Relaxed structures from a DFT study of interstitial Ru in RuSi (Pm-3m)

They can include metastable forms and reference structures, such as a clean host or a free molecule. Learned potentials proposed many of the starting structures, and made any amorphous part.

A periodic cell (54 Ru and 54 Si atoms), relaxed in r2SCAN:
108
Lattice="8.7413 8.7413 0 8.7413 0 8.7413 8.7413 -8.7413 0" pbc="T T T"
Ru 5.827 -5.827 0
Ru 8.741 -5.827 0
Ru 2.914 -2.914 0
Ru 5.827 -2.914 0
Ru 8.741 -2.914 0
Ru 11.655 -2.914 0
Ru 0 0 0
Ru 2.914 0 0
Ru 5.827 0 0
Ru 8.741 0 0
Ru 11.655 0 0
Ru 14.569 0 0
Ru 2.914 2.914 0
Ru 5.827 2.914 0
Ru 8.741 2.914 0
Ru 11.655 2.914 0
Ru 5.827 5.827 0
Ru 8.741 5.827 0
Si 10.198 -7.284 1.457
Si 7.284 -4.371 1.457
Si 10.198 -4.371 1.457
Si 13.112 -4.371 1.457
Si 4.371 -1.457 1.457
Si 7.284 -1.457 1.457
Si 10.198 -1.457 1.457
Si 13.112 -1.457 1.457
Si 16.026 -1.457 1.457
Si 4.371 1.457 1.457
Si 7.284 1.457 1.457
Si 10.198 1.457 1.457
Si 13.112 1.457 1.457
Si 16.026 1.457 1.457
Si 7.284 4.371 1.457
Si 10.198 4.371 1.457
Si 13.112 4.371 1.457
Si 10.198 7.284 1.457
Ru 8.741 -5.827 2.914
Ru 11.655 -5.827 2.914
Ru 5.827 -2.914 2.914
Ru 8.741 -2.914 2.914
Ru 11.655 -2.914 2.914
Ru 14.569 -2.914 2.914
Ru 2.914 0 2.914
Ru 5.828 0 2.914
Ru 8.741 0 2.914
Ru 11.655 0 2.914
Ru 14.569 0 2.914
Ru 17.483 0 2.914
Ru 5.827 2.914 2.914
Ru 8.741 2.914 2.914
Ru 11.655 2.914 2.914
Ru 14.569 2.914 2.914
Ru 8.741 5.827 2.914
Ru 11.655 5.827 2.914
Si 13.112 -7.284 4.371
Si 10.198 -4.371 4.371
Si 13.112 -4.371 4.371
Si 16.026 -4.371 4.371
Si 7.284 -1.457 4.371
Si 10.198 -1.457 4.371
Si 13.112 -1.457 4.371
Si 16.026 -1.457 4.371
Si 18.939 -1.457 4.371
Si 7.284 1.457 4.371
Si 10.198 1.457 4.371
Si 13.112 1.457 4.371
Si 16.026 1.457 4.371
Si 18.939 1.457 4.371
Si 10.198 4.371 4.371
Si 13.112 4.371 4.371
Si 16.026 4.371 4.371
Si 13.112 7.284 4.371
Ru 11.655 -5.827 5.827
Ru 14.569 -5.828 5.827
Ru 8.741 -2.914 5.827
Ru 11.655 -2.914 5.827
Ru 14.569 -2.914 5.827
Ru 17.483 -2.914 5.827
Ru 5.827 0 5.827
Ru 8.741 0 5.827
Ru 11.655 0 5.827
Ru 14.569 0 5.827
Ru 17.483 0 5.827
Ru 20.396 0 5.827
Ru 8.741 2.914 5.827
Ru 11.655 2.914 5.827
Ru 14.569 2.914 5.827
Ru 17.483 2.914 5.827
Ru 11.655 5.827 5.827
Ru 14.569 5.828 5.827
Si 16.026 -7.284 7.284
Si 13.112 -4.371 7.284
Si 16.026 -4.371 7.284
Si 18.939 -4.371 7.284
Si 10.198 -1.457 7.284
Si 13.112 -1.457 7.284
Si 16.026 -1.457 7.284
Si 18.939 -1.457 7.284
Si 21.853 -1.457 7.284
Si 10.198 1.457 7.284
Si 13.112 1.457 7.284
Si 16.026 1.457 7.284
Si 18.939 1.457 7.284
Si 21.853 1.457 7.284
Si 13.112 4.371 7.284
Si 16.026 4.371 7.284
Si 18.939 4.371 7.284
Si 16.026 7.284 7.284

A periodic cell (55 Ru and 54 Si atoms), relaxed in r2SCAN:
109
Lattice="8.7413 8.7413 0 8.7413 0 8.7413 8.7413 -8.7413 0" pbc="T T T"
Ru 5.841 5.838 -0.001
Ru 7.958 7.955 0
Si 13.113 -4.372 1.424
Si 10.186 -4.338 1.449
Si 7.303 -1.442 1.434
Si 13.079 -1.445 1.449
Si 4.406 1.442 1.449
Si 10.183 1.439 1.434
Si 16.062 1.421 1.361
Si 7.299 4.335 1.449
Si 13.113 4.369 1.441
Si 10.165 7.318 1.361
Si 7.269 -4.336 1.462
Si 4.408 -1.475 1.461
Si 10.187 -1.445 1.454
Si 7.298 1.442 1.454
Si 13.077 1.472 1.461
Si 10.216 4.333 1.462
Si 10.336 -7.149 1.834
Si 15.89 -1.596 1.835
Ru 8.737 -5.791 2.941
Ru 5.827 -2.917 2.899
Ru 8.729 -2.902 2.909
Ru 11.639 -2.898 2.912
Ru 2.953 -0.007 2.941
Ru 5.842 -0.015 2.91
Ru 8.743 -0.002 2.909
Ru 11.643 0.011 2.909
Ru 14.531 0.004 2.941
Ru 17.484 -0.002 2.937
Ru 5.846 2.895 2.912
Ru 8.755 2.899 2.909
Ru 11.658 2.914 2.899
Ru 14.58 2.902 2.901
Ru 8.748 5.787 2.942
Ru 11.646 5.836 2.902
Ru 11.72 -5.766 2.962
Ru 14.506 -2.979 2.963
Si 7.3 -1.444 4.321
Si 10.185 1.441 4.321
Si 13.113 4.369 4.271
Si 13.121 -7.283 4.367
Si 10.202 -4.364 4.367
Si 16.024 -4.38 4.367
Si 10.204 -1.462 4.371
Si 13.105 -1.461 4.367
Si 18.945 -1.462 4.368
Si 16.042 -1.444 4.418
Si 18.926 1.441 4.418
Si 7.282 1.459 4.371
Si 13.121 1.458 4.372
Si 16.023 1.459 4.368
Si 10.203 4.377 4.372
Si 16.024 4.361 4.372
Si 13.105 7.28 4.372
Si 13.113 -4.372 4.468
Ru 14.58 -5.839 5.838
Ru 17.478 -5.79 5.798
Ru 11.646 -2.905 5.838
Ru 14.568 -2.917 5.84
Ru 17.471 -2.902 5.83
Ru 20.381 -2.898 5.827
Ru 8.743 -0.001 5.802
Ru 11.695 -0.007 5.798
Ru 14.584 -0.014 5.83
Ru 17.484 -0.001 5.83
Ru 20.384 0.012 5.83
Ru 23.273 0.004 5.798
Ru 14.587 2.895 5.827
Ru 17.497 2.899 5.83
Ru 20.399 2.914 5.84
Ru 11.72 2.976 5.776
Ru 14.507 5.763 5.777
Ru 17.489 5.788 5.798
Si 10.337 1.593 6.905
Si 15.89 7.146 6.905
Si 13.113 -4.372 7.298
Si 16.01 -4.336 7.278
Si 18.927 -4.338 7.29
Si 13.15 -1.475 7.278
Si 16.044 -1.442 7.305
Si 18.928 -1.445 7.285
Si 21.821 -1.445 7.29
Si 13.147 1.442 7.29
Si 16.04 1.443 7.285
Si 18.924 1.439 7.305
Si 21.818 1.472 7.278
Si 16.04 4.335 7.29
Si 18.957 4.333 7.278
Si 13.113 4.369 7.316
Si 16.062 -7.321 7.378
Si 10.165 -1.423 7.378
Ru 14.519 -5.778 8.74
Ru 17.384 -5.591 8.74
Ru 11.707 -2.966 8.74
Ru 14.599 -2.886 8.74
Ru 20.414 -2.931 8.74
Ru 17.51 -2.824 8.74
Ru 11.894 -0.101 8.74
Ru 14.661 0.025 8.74
Ru 17.484 -0.001 8.74
Ru 20.307 -0.028 8.74
Ru 23.073 0.099 8.74
Ru 9.527 0.783 8.74
Ru 17.457 2.821 8.74
Ru 11.644 2.9 8.74
Ru 14.554 2.929 8.74
Ru 20.369 2.884 8.74
Ru 17.584 5.588 8.74
